Relaxed surfaces of NbBO4 (I41/amd)

Miller indices refer to the conventional cell with roughly a = 6.2 Å, c = 5.5 Å. A slab's termination, or an adsorbate's site, needn't be the most stable one. Unless it was free, the lattice is the bulk crystal's, which may come from another functional.

A (101) slab (6 B, 6 Nb and 24 O atoms), relaxed in r2SCAN+rVV10:
36
Lattice="5.1805 0 0 -1.4455 4.9748 0 0 0 26.08" pbc="T T F"
O 1.463 0.846 7.41
B 2.51 0.06 7.754
O 3.768 3.005 7.863
O 3.833 0.452 8.033
O 1.057 3.656 8.033
Nb 0.087 1.879 8.455
Nb 2.808 3.726 9.377
O 0.386 0.255 9.76
O 1.731 2.045 9.76
O 4.372 2.552 10.102
O 1.302 4.857 10.424
B 1.581 0.758 10.48
B 4.172 2.702 11.549
O 3.004 3.579 11.488
O 1.423 0.876 11.923
O 4.005 1.441 12.252
O 0.156 3.215 12.252
Nb 1.593 4.638 12.495
Nb 0.454 1.604 13.585
O 1.891 3.028 13.828
O 3.223 4.802 13.828
O 2.069 0.391 14.157
B 3.055 3.54 14.531
O 4.224 2.663 14.592
B 1.912 0.51 15.6
O 0.745 1.385 15.656
O 2.855 3.69 15.978
O 3.106 1.012 16.32
O 0.316 4.197 16.32
Nb 4.42 2.516 16.703
Nb 1.96 4.363 17.625
O 4.84 0.815 18.047
O 0.99 2.586 18.047
O 3.46 3.237 18.217
B 0.982 1.207 18.326
O 2.029 0.421 18.67

A (112) slab (10 B, 10 Nb and 40 O atoms), relaxed in r2SCAN+rVV10:
60
Lattice="5.1805 0 0 0 8.7976 0 0 0 26.2685" pbc="T T F"
O 2.785 0.264 7.421
O 0.195 8.534 7.421
O 0.365 2.479 8.025
O 2.955 6.318 8.025
Nb 4.321 0.958 8.439
Nb 1.731 7.84 8.439
B 1.41 2.971 8.721
B 4.001 5.826 8.721
O 2.712 2.494 8.816
O 0.122 6.304 8.816
O 0.658 0.292 9.671
O 1.335 4.005 9.682
O 3.926 4.792 9.682
O 3.248 8.505 9.671
O 4.467 1.906 10.401
O 1.877 6.892 10.401
B 0.438 1.11 10.844
Nb 3.057 3.282 10.782
Nb 0.467 5.515 10.782
B 3.028 7.687 10.844
O 1.625 1.898 11.225
O 4.215 6.9 11.225
O 4.639 4.1 11.888
O 2.049 4.698 11.888
O 0.262 0.346 12.068
O 2.853 8.451 12.068
O 3.318 2.533 12.729
O 0.728 6.265 12.729
Nb 1.897 1.112 13.134
B 4.487 3.321 13.134
B 1.897 5.477 13.134
Nb 4.487 7.685 13.134
O 0.475 2.533 13.54
O 3.066 6.265 13.54
O 3.531 0.346 14.201
O 0.941 8.451 14.201
O 4.335 4.1 14.381
O 1.744 4.698 14.381
O 2.168 1.898 15.043
O 4.759 6.9 15.043
B 3.356 1.11 15.425
B 0.765 7.687 15.425
Nb 0.736 3.282 15.487
Nb 3.326 5.515 15.487
O 4.507 1.906 15.867
O 1.916 6.892 15.867
O 3.136 0.292 16.598
O 2.458 4.005 16.587
O 5.048 4.792 16.587
O 0.545 8.505 16.598
O 1.081 2.494 17.453
B 2.383 2.971 17.548
B 4.973 5.826 17.548
O 3.671 6.304 17.453
Nb 4.653 0.958 17.829
Nb 2.063 7.84 17.829
O 3.428 2.479 18.244
O 0.838 6.318 18.244
O 1.008 0.264 18.848
O 3.598 8.534 18.848

A (101) slab (10 B, 10 Nb and 40 O atoms), relaxed in r2SCAN+rVV10 with the first 24 atoms held:
60
Lattice="5.1805 0 0 -1.4455 4.9748 0 0 0 34.2982" pbc="T T F"
Nb 0.451 1.606 13.554
O 1.87 3.042 13.863
O 3.203 4.818 13.863
O 2.059 0.399 14.157
O 4.213 2.671 14.565
B 3.041 3.551 14.581
B 1.897 0.521 15.608
O 0.725 1.4 15.624
O 2.88 3.672 16.032
O 3.068 1.03 16.326
O 0.289 4.228 16.326
Nb -0.694 2.466 16.635
Nb 1.897 4.41 17.663
O 4.761 0.871 17.972
O 0.914 2.647 17.972
O 3.504 3.203 18.266
O 1.924 0.501 18.674
B 0.752 1.38 18.69
B 3.342 3.325 19.717
O 2.17 4.205 19.733
O 0.59 1.502 20.141
O 3.18 2.058 20.435
O -0.667 3.834 20.435
Nb 2.197 0.295 20.745
O 1.46 0.849 7.408
B 2.507 0.063 7.753
O 3.764 3.008 7.863
O 3.829 0.455 8.033
O 1.054 3.658 8.033
Nb 0.083 1.883 8.454
Nb 2.803 3.73 9.38
O 0.386 0.256 9.758
O 1.73 2.045 9.758
O 4.367 2.556 10.099
O 1.304 4.855 10.423
B 1.585 0.755 10.474
B 4.17 2.703 11.544
O 3.004 3.579 11.501
O 1.425 0.875 11.918
O 4.006 1.435 12.239
O 0.162 3.215 12.239
Nb 1.594 4.637 12.512
Nb -0.391 2.239 21.787
O 3.823 0.466 22.059
O 1.041 3.661 22.059
O 1.223 1.026 22.38
O 3.379 3.297 22.798
B 2.213 4.172 22.754
B 1.063 1.146 23.825
O -0.101 2.021 23.875
O 2.017 4.32 24.199
O 2.263 1.645 24.54
O -0.527 4.83 24.54
Nb 3.58 3.146 24.918
Nb 2.566 0.018 25.845
O 4 1.446 26.265
O 0.149 3.218 26.265
O 2.62 3.867 26.435
B 0.142 1.838 26.545
O 1.189 1.052 26.89
